Relaxed structures: Im-3m W(110) on Pm-3m CoAl(110)

9 cells of W(110) on 6 of CoAl(110), with [1-11] along [2-21]; the film is strained by +3.0% and +3.0% in the plane and −2.1% along its normal. The learned potential PET-MAD placed the film on the substrate, for up to three pairs of terminations. DFT then relaxed up to 6 Å on each side of the interface, with the rest of the substrate held and the rest of the film rigid, and the same atoms of each slab alone.

The interface (Al36Co36W54), relaxed in r2SCAN+rVV10:
126
Lattice="2.8165 7.9663 0 -8.4495 0 0 0 0 38.4" pbc="T T F"
Al -7.041 0.005 7.656
Al -4.224 0.005 7.656
Al -1.408 0.005 7.656
Al -4.224 3.988 7.656
Al -1.408 3.988 7.656
Al 1.409 3.988 7.656
Co -5.632 1.994 7.814
Co -2.816 1.994 7.814
Co 0.001 1.994 7.814
Co -5.632 5.978 7.814
Co -2.816 5.978 7.814
Co 0.001 5.978 7.814
Al -7.041 1.991 9.705
Al -4.225 1.991 9.705
Al -1.408 1.991 9.705
Al -4.225 5.974 9.705
Al -1.408 5.974 9.705
Al 1.408 5.974 9.705
Co -5.633 -0.001 9.751
Co -2.816 -0.001 9.751
Co 0 -0.001 9.751
Co -5.633 3.982 9.751
Co -2.816 3.982 9.751
Co 0.001 3.982 9.751
Al -7.042 0 11.699
Al -4.225 0 11.699
Al -1.409 0 11.699
Co -5.633 1.992 11.709
Co -2.816 1.992 11.709
Co 0 1.992 11.709
Al -4.225 3.983 11.699
Al -1.409 3.983 11.699
Al 1.408 3.983 11.699
Co -5.633 5.975 11.709
Co -2.816 5.975 11.709
Co 0 5.975 11.709
Al -7.025 1.986 13.674
Al -4.241 1.996 13.674
Al -1.408 1.991 13.665
Co -5.629 3.986 13.71
Co -2.822 3.987 13.7
Co 0.011 3.985 13.697
Al -4.225 5.974 13.708
Al -1.416 5.975 13.695
Al 1.416 5.973 13.695
Co -5.628 7.962 13.7
Co -2.82 7.963 13.71
Co -0.012 7.964 13.697
Co -2.844 2.02 15.607
Co 0.027 1.962 15.605
Al -4.242 0.011 15.711
Co -5.633 1.99 15.684
Al -7.024 3.971 15.71
Al -4.216 4.013 15.744
Al -1.389 4.003 15.665
Co -5.639 5.971 15.718
Co -2.81 5.977 15.718
Co 0 5.974 15.691
Al -4.234 7.934 15.743
Al 1.388 7.945 15.664
Al -1.408 1.991 17.4
Al -7.09 1.887 17.644
Al -4.179 2.094 17.646
Co -2.826 0.107 17.703
Co 0.011 3.875 17.702
Al 1.331 5.887 17.721
Al -1.33 6.06 17.723
Co -5.605 0.022 17.764
Co -5.663 3.959 17.762
Co -2.634 4.035 17.782
Al -4.225 5.973 17.8
Co 2.634 7.912 17.781
W -7.558 0.23 19.932
W -1.41 1.984 19.907
W -3.707 3.74 19.933
W -4.543 1.011 19.987
W -6.718 2.956 19.987
W -0.471 4.635 19.955
W -5.782 5.586 20.01
W -2.667 6.35 20.01
W 0.471 7.302 19.956
W -6.094 0.661 22.148
W -2.966 1.542 22.106
W 0.151 2.427 22.105
W -5.171 3.307 22.148
W -2.048 4.176 22.137
W 1.094 5.094 22.144
W -4.224 5.968 22.145
W -1.093 6.84 22.144
W 2.05 7.759 22.137
W -7.665 0.218 24.309
W -4.535 1.096 24.311
W -1.407 1.984 24.304
W -6.73 2.872 24.311
W -3.599 3.75 24.309
W -0.474 4.63 24.31
W -5.794 5.527 24.314
W -2.654 6.408 24.314
W 0.475 7.304 24.31
W -6.102 0.656 26.498
W -2.972 1.542 26.498
W 0.158 2.427 26.498
W -5.163 3.312 26.498
W -2.033 4.197 26.498
W 1.096 5.082 26.498
W -4.224 5.967 26.498
W -1.094 6.852 26.498
W 2.035 7.737 26.498
W -7.663 0.212 28.686
W -4.533 1.097 28.686
W -1.404 1.982 28.686
W -6.724 2.868 28.686
W -3.594 3.753 28.686
W -0.465 4.638 28.686
W -5.785 5.523 28.686
W -2.656 6.408 28.686
W 0.474 7.293 28.686
W -6.093 0.653 30.779
W -2.963 1.538 30.779
W 0.166 2.423 30.779
W -5.154 3.308 30.779
W -2.024 4.193 30.779
W 1.105 5.078 30.779
W -4.215 5.963 30.779
W -1.085 6.849 30.779
W 2.044 7.734 30.779

The strained slab of Im-3m W(110) alone (W54), relaxed in r2SCAN+rVV10:
54
Lattice="2.8165 7.9663 0 -8.4495 0 0 0 0 24" pbc="T T F"
W -7.668 0.208 6.622
W -4.539 1.093 6.622
W -1.409 1.979 6.622
W -6.729 2.864 6.622
W -3.6 3.749 6.622
W -0.47 4.634 6.622
W -5.79 5.519 6.622
W -2.661 6.404 6.622
W 0.469 7.29 6.622
W -6.104 0.65 8.711
W -2.974 1.535 8.711
W 0.155 2.42 8.711
W -5.165 3.305 8.711
W -2.035 4.19 8.711
W 1.094 5.075 8.711
W -4.226 5.96 8.711
W -1.097 6.846 8.711
W 2.033 7.731 8.711
W -7.669 0.207 10.906
W -4.54 1.092 10.906
W -1.41 1.977 10.906
W -6.73 2.862 10.906
W -3.601 3.748 10.906
W -0.471 4.633 10.906
W -5.791 5.518 10.906
W -2.662 6.403 10.906
W 0.468 7.288 10.906
W -6.105 0.65 13.094
W -2.975 1.535 13.094
W 0.154 2.42 13.094
W -5.166 3.306 13.094
W -2.037 4.191 13.094
W 1.093 5.076 13.094
W -4.227 5.961 13.094
W -1.098 6.846 13.094
W 2.032 7.731 13.094
W -7.666 0.206 15.283
W -4.537 1.091 15.283
W -1.407 1.976 15.283
W -6.727 2.861 15.283
W -3.598 3.747 15.283
W -0.468 4.632 15.283
W -5.788 5.517 15.283
W -2.659 6.402 15.283
W 0.471 7.287 15.283
W -6.096 0.646 17.376
W -2.966 1.532 17.376
W 0.163 2.417 17.376
W -5.157 3.302 17.376
W -2.027 4.187 17.376
W 1.102 5.072 17.376
W -4.218 5.957 17.376
W -1.089 6.842 17.376
W 2.041 7.728 17.376
